Relaxed structures from a DFT study of an O vacancy near the interface of amorphous HfO2 on amorphous InGaZnO4

They can include metastable forms and reference structures, such as a clean host or a free molecule. Learned potentials proposed many of the starting structures, and made any amorphous part.

A reaction's end (Ga20HHf40In20O159Zn20, charge +1), relaxed in r2SCAN:
260
Lattice="11 0 0 0 11 0 0 0 26.3517" pbc="T T T"
O 7.915 1.084 0.052
O 6.102 8.405 0.164
In 1.743 9.325 0.232
O 4.438 5.726 0.447
O 5.231 0.091 0.456
Ga 0.848 4.332 0.703
O 3.473 8.291 0.656
In 9.711 1.955 0.794
Zn 5.003 2.002 0.895
O 10.346 5.549 0.903
O 0.253 7.917 1.126
H 7.107 3.003 1.31
O 7.72 9.88 1.558
Zn 6.975 7.476 1.659
O 7.269 5.366 1.776
In 9.726 9.397 1.843
In 4.876 9.59 1.81
In 1.852 1.069 1.895
O 0.736 10.291 1.872
O 6.58 2.63 2.035
O 0.594 2.821 1.958
O 1.84 5.376 1.98
Zn 7.315 0.699 2.071
O 3.604 2.205 2.218
In 3.68 6.607 2.186
O 8.773 7.451 2.324
Ga 9.083 5.518 2.381
Ga 0.742 6.822 2.544
O 9.151 1.296 2.775
O 5.363 7.787 2.827
O 3.253 10.504 2.815
Zn 2.905 3.83 2.929
Zn 6.232 4.321 3.095
O 2.09 7.898 3.103
O 5.895 0.063 3.366
O 4.471 4.898 3.501
Ga 1.715 9.671 3.585
Zn 4.191 0.989 3.741
In 10.986 3.959 3.802
O 10.532 6.173 3.769
O 10.214 9.37 3.927
O 1.242 0.626 4.094
Zn 8.412 2.564 4.152
In 10.212 0.375 4.622
O 1.899 4.03 4.579
O 7.598 6.08 4.59
In 9.075 7.684 4.589
In 5.723 7.259 4.836
Ga 6.83 10.476 4.825
O 6.786 3.34 4.911
O 3.623 6.82 5.004
O 7.233 8.739 4.972
O 10.209 2.629 5.244
O 8.19 0.709 5.292
O 3.707 1.831 5.395
O 2.103 9.476 5.435
In 3.563 4.804 5.591
Ga 7.226 4.856 5.916
In 2.015 0.656 6.12
Zn 5.404 2.181 6.09
Ga 2.965 8.03 6.168
O 5.923 0.133 6.307
O 5.584 5.574 6.355
O 10.981 10.758 6.524
O 9.851 7.591 6.551
O 4.752 8.465 6.727
Zn 0.355 8.823 6.853
Ga 10.63 3.097 6.998
Ga 7.738 0.99 7.136
O 8.327 4.899 7.388
O 1.786 7.477 7.441
O 0.046 4.818 7.454
Ga 4.872 10.15 7.469
O 0.997 1.956 7.627
O 3.215 4.507 7.617
Ga 9.72 6.141 7.626
O 6.483 2.306 7.658
O 3.135 10.732 7.716
O 9.193 2.191 7.803
Zn 5.538 6.947 7.761
O 8.463 10.603 8.092
Zn 1.703 5.651 8.158
In 10.4 0.422 8.476
O 7.195 7.258 8.691
In 7.785 3.494 8.943
O 0.578 9.566 8.873
O 5.761 10.435 9.021
Zn 2.021 2.295 9.187
Ga 4.173 4.538 9.287
O 4.492 6.441 9.282
In 7.55 9.186 9.266
Ga 2.371 10.007 9.274
O 10.249 6.702 9.363
Zn 5.482 1.39 9.456
O 3.936 2.673 9.552
O 6.085 4.48 10.023
O 3.641 8.909 9.999
O 2.382 5.407 10.139
Ga 10.881 8.365 10.115
O 2.145 0.478 10.298
O 7.163 1.957 10.26
O 10.085 0.959 10.439
O 9.007 3.985 10.595
In 6.321 6.593 10.576
Ga 3.143 7.15 10.57
O 9.249 9.06 10.623
Ga 9.624 5.705 10.806
O 1.341 2.763 10.965
O 1.391 7.918 11.088
O 6.464 8.77 11.084
Ga 4.902 9.836 11.124
O 5.053 0.661 11.315
In 8.29 0.641 11.358
Zn 0.645 0.613 11.581
In 3.386 1.835 11.59
O 8.172 6.447 11.636
Zn 6.75 3.335 11.706
Ga 1.699 4.413 11.668
O 10.988 5.21 11.924
O 4.537 6.747 11.898
O 3.502 3.914 12.136
In 9.851 3.218 12.444
In 8.57 8.45 12.576
O 0.258 9.939 12.559
O 4.205 9.399 12.79
O 7.917 2.162 12.877
Ga 4.463 5.22 12.896
Ga 1.048 8.322 12.978
O 8.03 10.499 13.025
O 6.189 4.528 13.149
O 10.768 1.552 13.208
O 2.628 0.995 13.328
O 2.003 6.679 13.445
O 10.379 7.479 13.369
Zn 5.501 8.237 13.487
O 1.181 3.912 13.596
Zn 7.757 5.788 13.726
O 7.202 7.618 13.857
O 9.378 4.589 13.99
Zn 10.276 10.71 13.963
Hf 0.211 5.715 14.134
Zn 3.27 10.309 14.165
Hf 1.424 2.115 14.466
Hf 7.414 0.955 14.616
O 4.251 5.499 14.723
O 1.839 8.845 14.739
O 5.65 2.244 15.049
Hf 2.981 7.116 15.264
O 4.697 8.202 15.318
Hf 5.67 4.22 15.393
O 8.964 10.867 15.384
O 0.665 0.301 15.52
O 8.425 2.344 15.714
O 7.337 5.197 15.691
O 6.086 10.818 15.717
O 2.877 2.606 15.841
O 1.638 5.641 15.828
O 0.085 2.781 15.926
O 10.188 6.005 15.917
O 3.348 10.718 16.066
Hf 9.186 4.252 16.195
Hf 4.521 1.252 16.51
Hf 9.996 1.144 16.569
Hf 1.298 9.718 16.71
Hf 5.832 9.027 16.762
O 7.514 8.048 16.918
O 2.397 7.836 17.132
O 10.801 8.245 17.13
O 5.371 4.248 17.325
Hf 0.6 6.396 17.446
Hf 1.761 3.335 17.474
O 10.884 4.324 17.645
O 10.463 10.588 17.828
O 5.085 7.385 17.897
O 5.845 1.446 18.027
O 8.306 4.602 17.966
Hf 6.744 6.089 18.129
Hf 9.037 8.741 18.128
O 9.33 1.984 18.294
O 3.465 2.256 18.256
O 2.24 10.233 18.35
O 2.116 5.121 18.549
O 5.1 9.898 18.522
O 1.023 1.952 18.647
O 7.96 10.394 18.573
Hf 3.542 8.472 18.991
Hf 5.209 3.194 19.135
O 8.114 7.163 19.18
Hf 9.822 3.792 19.3
O 10.592 6.088 19.322
Hf 9.644 0.43 19.63
Hf 6.302 0.229 19.738
Hf 2.554 0.82 19.658
O 5.838 5.267 19.684
O 1.667 7.737 19.678
O 9.982 8.844 19.974
O 6.839 2.475 20.141
O 4.553 1.254 20.36
Hf 1.395 5.733 20.373
O 0.478 0.147 20.603
O 8.64 4.785 20.558
O 4.266 7.574 20.644
O 2.982 9.899 20.608
O 0.439 3.997 20.709
O 9.652 2.213 20.764
O 4.148 3.814 20.774
O 8.106 0.152 20.937
Hf 9.271 6.711 20.892
Hf 0.799 9.092 21.019
O 2.263 1.959 21.363
O 5.981 9.901 21.438
Hf 4.686 5.697 21.566
Hf 7.544 3.499 21.703
Hf 0.37 2.204 21.837
O 0.179 6.99 21.753
O 7.891 7.823 21.849
O 2.564 5.909 21.987
Hf 4.181 9.196 22.226
Hf 4.113 2.317 22.289
O 6.524 5.172 22.268
Hf 7.877 9.77 22.405
O 2.078 8.664 22.603
O 10.073 9.495 22.552
O 4.043 0.202 22.815
O 6.147 2.398 22.844
O 8.973 5.657 22.882
O 5.098 7.362 23.071
O 4.157 4.269 23.212
O 8.686 2.87 23.267
O 0.597 0.78 23.429
Hf 1.546 6.934 23.445
O 0.402 3.366 23.487
Hf 7.246 6.71 23.518
O 8.54 0.045 24.044
O 7.227 8.732 24.133
O 3.213 2.076 24.24
Hf 9.679 4.386 24.319
Hf 10.425 10.346 24.327
O 3.985 9.257 24.494
O 6.149 0.28 24.552
Hf 7.239 2.037 24.584
O 0.113 5.97 24.612
O 2.987 6.35 24.714
Hf 4.147 0.228 24.828
Hf 1.235 2.05 24.941
O 5.892 5.823 24.872
O 0.634 8.582 24.895
Hf 4.029 4.372 25.172
O 8.471 6.353 25.283
Hf 4.612 7.438 25.307
O 5.497 2.956 25.637
O 8.175 3.647 25.597
Hf 7.314 10.022 25.788
O 10.892 0.709 25.909
O 10.736 3.298 25.877
Hf 10.177 7.216 25.873
O 9.322 9.193 25.91
O 2.267 3.684 26.012
O 2.443 0.382 26.138
Zn 7.031 5.089 26.235

A reaction's end (Ga20HHf40In20O159Zn20, charge +1), relaxed in r2SCAN:
260
Lattice="11 0 0 0 11 0 0 0 26.3517" pbc="T T T"
O 7.881 1.032 0.027
O 6.084 8.392 0.167
In 1.721 9.278 0.27
O 4.412 5.684 0.449
O 5.201 0.085 0.463
H 9.535 4.872 0.534
O 3.456 8.251 0.639
In 9.614 2.013 0.741
Ga 0.903 4.299 0.722
O 10.245 5.471 0.819
Zn 5.168 2.021 0.983
O 0.154 7.812 1.155
O 7.71 9.854 1.544
Zn 6.944 7.417 1.627
O 7.128 5.356 1.814
In 4.841 9.562 1.815
O 0.683 10.26 1.837
In 1.814 1.056 1.87
In 9.687 9.359 1.871
O 0.584 2.855 1.993
O 1.742 5.416 1.986
Zn 7.271 0.649 2.054
O 3.573 2.202 2.17
In 3.621 6.58 2.168
O 6.555 2.442 2.341
O 8.691 7.422 2.463
O 9.168 1.297 2.722
Ga 0.684 6.847 2.658
O 5.322 7.739 2.812
O 3.194 10.507 2.768
Zn 5.995 4.154 2.932
Ga 8.722 5.511 2.897
Zn 2.793 3.745 2.976
O 2.061 7.941 3.069
O 5.824 10.88 3.379
O 4.351 4.884 3.489
Ga 1.668 9.701 3.594
Zn 4.21 0.987 3.68
In 10.864 3.993 3.802
Zn 8.064 2.479 3.902
O 10.55 6.243 3.938
O 10.203 9.436 3.942
O 1.214 0.632 4.063
In 10.17 0.487 4.599
O 1.8 4.048 4.595
O 7.73 6.024 4.57
In 9.097 7.788 4.687
In 5.677 7.26 4.809
Ga 6.779 10.43 4.858
O 6.697 3.338 5.001
O 3.564 6.838 4.995
O 7.199 8.693 5.062
O 8.123 0.705 5.244
O 10.163 2.65 5.233
O 3.682 1.82 5.346
O 2.059 9.487 5.443
In 3.498 4.827 5.566
Ga 7.222 4.842 5.914
In 1.989 0.683 6.1
Zn 5.357 2.197 6.096
Ga 2.936 8.048 6.177
O 5.891 0.147 6.319
O 5.611 5.67 6.285
O 10.95 10.809 6.504
O 9.824 7.662 6.642
O 4.716 8.49 6.721
Zn 0.354 8.877 6.869
Ga 10.613 3.12 6.965
Ga 7.709 1.023 7.1
O 8.297 4.931 7.404
O 0.023 4.839 7.455
O 1.769 7.498 7.462
Ga 4.838 10.168 7.479
O 0.981 1.988 7.62
O 3.227 4.541 7.594
Ga 9.701 6.161 7.649
O 6.44 2.305 7.685
Zn 5.533 6.985 7.748
O 3.104 10.759 7.711
O 9.165 2.217 7.781
Zn 1.689 5.662 8.15
O 8.433 10.637 8.072
In 10.37 0.457 8.459
O 7.186 7.284 8.689
In 7.773 3.502 8.943
O 0.555 9.599 8.873
O 5.731 10.44 9.033
Zn 1.996 2.309 9.189
Ga 4.167 4.556 9.282
O 4.487 6.46 9.267
In 7.54 9.213 9.254
Ga 2.351 10.029 9.272
Zn 5.475 1.413 9.448
O 10.239 6.712 9.382
O 3.913 2.696 9.546
O 6.073 4.497 10.02
O 3.623 8.927 9.991
O 2.378 5.418 10.127
Ga 10.867 8.384 10.11
O 2.134 0.498 10.302
O 7.154 1.974 10.272
O 10.071 0.978 10.432
O 8.99 3.997 10.606
In 6.315 6.611 10.565
Ga 3.135 7.166 10.555
O 9.236 9.084 10.619
Ga 9.613 5.715 10.818
O 1.322 2.781 10.969
O 1.38 7.93 11.078
O 6.459 8.786 11.081
Ga 4.896 9.856 11.106
O 5.042 0.681 11.308
In 8.281 0.65 11.359
Zn 0.629 0.621 11.574
In 3.376 1.851 11.586
O 8.159 6.46 11.64
Zn 6.756 3.349 11.71
Ga 1.696 4.43 11.665
O 10.985 5.22 11.927
O 4.53 6.757 11.887
O 3.492 3.929 12.137
In 9.855 3.222 12.441
In 8.56 8.462 12.57
O 0.253 9.945 12.552
O 4.203 9.414 12.778
O 7.92 2.17 12.884
Ga 4.462 5.233 12.889
Ga 1.043 8.328 12.969
O 8.02 10.508 13.025
O 10.768 1.555 13.21
O 6.186 4.537 13.15
O 2.632 1.009 13.33
O 2 6.686 13.435
O 10.373 7.488 13.366
Zn 5.499 8.254 13.473
O 1.173 3.919 13.601
Zn 7.753 5.801 13.729
O 7.197 7.632 13.861
O 9.375 4.595 13.989
Zn 10.281 10.712 13.964
Hf 0.207 5.725 14.132
Zn 3.268 10.319 14.156
Hf 1.423 2.123 14.466
Hf 7.415 0.958 14.615
O 4.25 5.505 14.72
O 1.839 8.85 14.734
O 5.651 2.246 15.051
Hf 2.983 7.124 15.255
O 4.701 8.207 15.312
Hf 5.667 4.224 15.391
O 8.964 10.864 15.381
O 0.666 0.301 15.519
O 8.428 2.342 15.719
O 7.335 5.199 15.695
O 6.087 10.819 15.719
O 2.877 2.606 15.847
O 1.638 5.653 15.818
O 0.085 2.774 15.935
O 10.189 6.006 15.92
O 3.347 10.72 16.062
Hf 9.19 4.25 16.191
Hf 4.527 1.249 16.509
Hf 9.996 1.137 16.569
Hf 1.31 9.721 16.709
Hf 5.842 9.021 16.755
O 7.524 8.04 16.919
O 2.407 7.838 17.129
O 10.812 8.245 17.128
O 5.376 4.245 17.326
Hf 0.607 6.396 17.439
Hf 1.767 3.326 17.482
O 10.893 4.322 17.645
O 10.478 10.587 17.83
O 5.095 7.38 17.894
O 5.856 1.439 18.027
O 8.313 4.593 17.964
Hf 6.756 6.086 18.124
Hf 9.048 8.735 18.128
O 9.339 1.973 18.302
O 3.476 2.247 18.26
O 2.255 10.232 18.353
O 2.127 5.117 18.543
O 5.112 9.891 18.519
O 7.973 10.389 18.566
O 1.034 1.955 18.672
Hf 3.557 8.466 18.993
Hf 5.225 3.186 19.133
O 8.126 7.158 19.181
Hf 9.831 3.781 19.297
O 10.604 6.089 19.319
Hf 9.659 0.418 19.634
Hf 6.315 0.221 19.733
Hf 2.573 0.812 19.665
O 5.852 5.263 19.684
O 1.681 7.734 19.679
O 9.995 8.856 19.975
O 6.852 2.462 20.144
O 4.57 1.236 20.367
Hf 1.406 5.729 20.363
O 8.645 4.771 20.549
O 0.495 0.146 20.613
O 4.282 7.568 20.648
O 2.996 9.89 20.614
O 0.447 3.994 20.707
O 9.659 2.205 20.777
O 4.178 3.795 20.779
O 8.117 0.136 20.933
Hf 9.282 6.696 20.89
Hf 0.813 9.086 21.023
O 2.289 1.956 21.372
O 5.992 9.891 21.445
Hf 4.71 5.684 21.564
Hf 7.562 3.482 21.705
O 0.196 6.987 21.748
Hf 0.395 2.194 21.826
O 7.91 7.803 21.859
O 2.582 5.89 21.974
Hf 4.198 9.185 22.233
Hf 4.142 2.298 22.299
O 6.545 5.151 22.278
Hf 7.889 9.75 22.399
O 2.094 8.656 22.607
O 10.088 9.492 22.562
O 4.032 0.19 22.833
O 6.169 2.382 22.858
O 9.001 5.636 22.858
O 5.113 7.326 23.079
O 4.178 4.254 23.206
O 8.687 2.879 23.295
O 0.622 0.779 23.428
Hf 1.577 6.916 23.427
O 0.43 3.361 23.476
Hf 7.265 6.68 23.539
O 8.534 0.05 24.022
O 7.228 8.719 24.13
O 3.283 2.091 24.292
Hf 9.733 4.389 24.282
Hf 10.425 10.368 24.331
O 4.017 9.226 24.489
O 6.138 0.293 24.558
Hf 7.264 2.014 24.599
O 0.138 5.986 24.588
O 3.003 6.305 24.703
Hf 4.137 0.196 24.854
Hf 1.252 2.035 24.95
O 5.934 5.803 24.912
O 0.637 8.602 24.906
Hf 4.028 4.339 25.165
O 8.509 6.318 25.252
Hf 4.627 7.399 25.303
O 5.611 3.046 25.713
O 8.321 3.612 25.691
Hf 10.165 7.258 25.814
Hf 7.294 10.004 25.781
O 10.848 0.757 25.895
O 10.804 3.314 25.874
O 9.309 9.195 25.89
O 2.302 3.651 26.035
O 2.394 0.346 26.105
Zn 6.888 4.822 26.31

A reaction's end (Ga20HHf40In20O159Zn20, charge +1), relaxed in r2SCAN:
260
Lattice="11 0 0 0 11 0 0 0 26.3517" pbc="T T T"
O 7.757 0.996 0
O 6.13 8.369 0.182
In 1.762 9.227 0.263
O 4.436 5.653 0.444
O 5.169 0.086 0.45
In 9.429 2.06 0.568
O 3.521 8.241 0.629
Ga 0.845 4.402 0.728
O 10.306 5.53 0.874
Zn 5.249 2.03 0.986
O 0.239 7.882 1.155
Zn 7.002 7.374 1.645
O 7.76 9.892 1.563
O 7.233 5.312 1.742
In 1.988 1.002 1.801
In 9.751 9.391 1.841
In 4.914 9.546 1.814
O 0.781 10.272 1.867
Zn 7.322 0.675 2.078
O 0.766 2.803 2.055
O 1.787 5.403 2.05
O 3.648 2.236 2.179
In 3.707 6.547 2.188
O 6.667 2.477 2.315
Ga 9.034 5.443 2.341
O 8.81 7.378 2.369
H 10.953 2.425 2.468
Ga 0.8 6.927 2.647
O 9.352 1.516 2.659
O 5.402 7.725 2.809
O 3.308 10.538 2.79
Zn 2.818 3.745 3.029
Zn 6.135 4.191 2.993
O 2.215 7.995 3.007
O 5.893 10.919 3.369
O 4.431 4.857 3.501
Ga 1.789 9.729 3.582
Zn 4.3 1.033 3.691
O 10.085 9.502 3.916
Zn 8.186 2.493 3.967
O 1.28 0.652 4.069
In 10.895 4.421 4.101
O 10.865 6.562 4.158
In 10.242 0.501 4.591
O 7.663 6.096 4.632
In 9.099 7.736 4.628
O 1.856 4.081 4.669
In 5.755 7.247 4.826
Ga 6.854 10.449 4.839
O 6.773 3.362 4.988
O 3.636 6.845 4.978
O 7.237 8.722 5.042
O 8.19 0.747 5.22
O 10.145 2.772 5.198
O 3.737 1.858 5.346
O 2.097 9.493 5.428
In 3.579 4.843 5.603
Ga 7.24 4.878 5.935
In 2.036 0.708 6.099
Zn 5.415 2.227 6.083
Ga 2.971 8.046 6.151
O 5.954 0.164 6.301
O 5.589 5.612 6.356
O 10.996 10.824 6.493
O 9.786 7.701 6.645
O 4.744 8.498 6.723
Zn 0.357 8.863 6.828
Ga 10.607 3.128 6.97
Ga 7.736 1.027 7.097
O 0.028 4.878 7.355
O 8.317 4.933 7.428
O 1.789 7.503 7.426
Ga 4.882 10.183 7.455
O 0.993 2.012 7.604
O 3.213 4.535 7.621
Ga 9.697 6.195 7.638
O 6.469 2.314 7.681
O 3.148 10.782 7.698
O 9.185 2.214 7.783
Zn 5.536 6.99 7.758
Zn 1.687 5.676 8.129
O 8.462 10.634 8.051
In 10.397 0.447 8.45
O 7.196 7.283 8.69
O 0.585 9.592 8.852
In 7.778 3.511 8.951
O 5.763 10.452 9.015
Zn 2.007 2.332 9.177
In 7.562 9.214 9.239
Ga 2.377 10.041 9.25
Ga 4.165 4.565 9.293
O 4.493 6.469 9.28
Zn 5.482 1.415 9.444
O 10.277 6.701 9.371
O 3.926 2.699 9.552
O 6.077 4.501 10.035
O 3.636 8.938 9.991
O 2.379 5.428 10.131
Ga 10.892 8.383 10.093
O 2.134 0.507 10.278
O 7.159 1.978 10.272
O 10.082 0.966 10.419
O 9.019 3.995 10.595
In 6.322 6.618 10.569
Ga 3.142 7.175 10.559
O 9.256 9.071 10.602
Ga 9.628 5.718 10.809
O 1.329 2.788 10.96
O 1.391 7.935 11.083
O 6.477 8.796 11.073
Ga 4.909 9.857 11.111
O 5.044 0.683 11.301
In 8.294 0.659 11.355
Zn 0.637 0.618 11.567
In 3.375 1.854 11.578
O 8.172 6.459 11.631
Zn 6.742 3.346 11.714
Ga 1.698 4.436 11.664
O 10.99 5.228 11.932
O 4.537 6.767 11.895
O 3.493 3.933 12.14
In 9.854 3.232 12.444
In 8.567 8.46 12.555
O 0.26 9.95 12.556
O 4.217 9.422 12.783
O 7.916 2.173 12.883
Ga 4.462 5.239 12.891
Ga 1.044 8.33 12.971
O 8.047 10.511 13.02
O 10.763 1.556 13.199
O 6.185 4.54 13.156
O 2.626 1.008 13.32
O 2 6.687 13.442
O 10.375 7.492 13.37
Zn 5.502 8.253 13.482
O 1.167 3.917 13.601
Zn 7.754 5.804 13.731
O 7.203 7.634 13.849
O 9.371 4.601 13.991
Zn 10.262 10.715 13.953
Hf 0.207 5.727 14.135
Zn 3.266 10.32 14.154
Hf 1.416 2.119 14.461
Hf 7.411 0.962 14.616
O 4.247 5.505 14.722
O 1.84 8.851 14.737
O 5.647 2.247 15.048
Hf 2.981 7.122 15.26
O 4.7 8.206 15.316
Hf 5.664 4.224 15.391
O 8.957 10.868 15.385
O 0.659 0.301 15.52
O 8.421 2.345 15.717
O 7.329 5.205 15.7
O 6.082 10.82 15.718
O 2.87 2.605 15.841
O 1.637 5.65 15.826
O 0.078 2.776 15.928
O 10.188 6.009 15.922
O 3.342 10.72 16.061
Hf 9.186 4.253 16.192
Hf 4.517 1.252 16.506
Hf 9.99 1.139 16.57
Hf 1.301 9.72 16.706
Hf 5.833 9.026 16.762
O 7.517 8.051 16.914
O 2.402 7.838 17.133
O 10.806 8.245 17.133
O 5.365 4.237 17.326
Hf 0.605 6.397 17.447
Hf 1.758 3.328 17.475
O 10.887 4.323 17.642
O 10.46 10.586 17.833
O 5.089 7.378 17.897
O 5.834 1.433 18.03
O 8.309 4.592 17.963
Hf 6.745 6.079 18.127
Hf 9.038 8.737 18.127
O 9.327 1.976 18.3
O 3.457 2.247 18.258
O 2.24 10.233 18.352
O 5.099 9.887 18.529
O 2.118 5.111 18.552
O 7.957 10.387 18.578
O 1.016 1.957 18.662
Hf 3.543 8.464 18.994
Hf 5.201 3.184 19.135
O 8.118 7.153 19.173
Hf 9.83 3.782 19.296
O 10.599 6.076 19.325
Hf 9.637 0.422 19.633
Hf 6.295 0.222 19.742
Hf 2.546 0.814 19.663
O 5.841 5.254 19.686
O 1.667 7.726 19.68
O 9.983 8.832 19.978
O 6.833 2.454 20.134
O 4.54 1.239 20.368
Hf 1.398 5.72 20.376
O 8.632 4.774 20.539
O 0.471 0.142 20.614
O 4.266 7.566 20.65
O 2.973 9.887 20.614
O 0.432 3.99 20.729
O 9.642 2.206 20.772
O 4.148 3.801 20.779
O 8.101 0.134 20.944
Hf 9.277 6.698 20.885
Hf 0.799 9.08 21.024
O 2.251 1.958 21.374
O 5.972 9.892 21.453
Hf 4.691 5.686 21.571
Hf 7.549 3.489 21.684
Hf 0.36 2.187 21.849
O 0.185 6.982 21.758
O 7.893 7.796 21.849
O 2.569 5.896 21.991
Hf 4.177 9.183 22.234
Hf 4.095 2.305 22.298
O 6.528 5.144 22.275
Hf 7.874 9.74 22.402
O 2.076 8.654 22.612
O 10.075 9.484 22.563
O 3.99 0.196 22.832
O 6.131 2.364 22.819
O 8.996 5.623 22.854
O 5.1 7.325 23.076
O 4.154 4.25 23.213
O 8.662 2.874 23.267
O 0.608 0.766 23.445
Hf 1.555 6.92 23.448
O 0.386 3.345 23.512
Hf 7.266 6.665 23.532
O 8.532 0.034 24.032
O 7.24 8.688 24.131
O 3.244 2.104 24.311
Hf 9.686 4.394 24.322
Hf 10.429 10.332 24.339
O 6.12 0.219 24.505
Hf 7.214 1.959 24.517
O 4.003 9.219 24.489
O 0.133 5.953 24.618
O 2.993 6.309 24.721
Hf 4.124 0.191 24.845
O 5.932 5.794 24.894
O 0.634 8.562 24.914
Hf 1.208 2.043 24.973
Hf 3.989 4.314 25.175
O 8.51 6.252 25.245
Hf 4.636 7.386 25.299
O 8.259 3.512 25.64
O 5.578 3.015 25.672
Hf 7.299 9.971 25.78
O 10.784 0.762 25.894
O 10.782 3.323 25.933
Hf 10.163 7.184 25.878
O 9.312 9.158 25.906
O 2.366 0.323 26.083
O 2.25 3.665 26.079
Zn 6.88 4.786 26.263
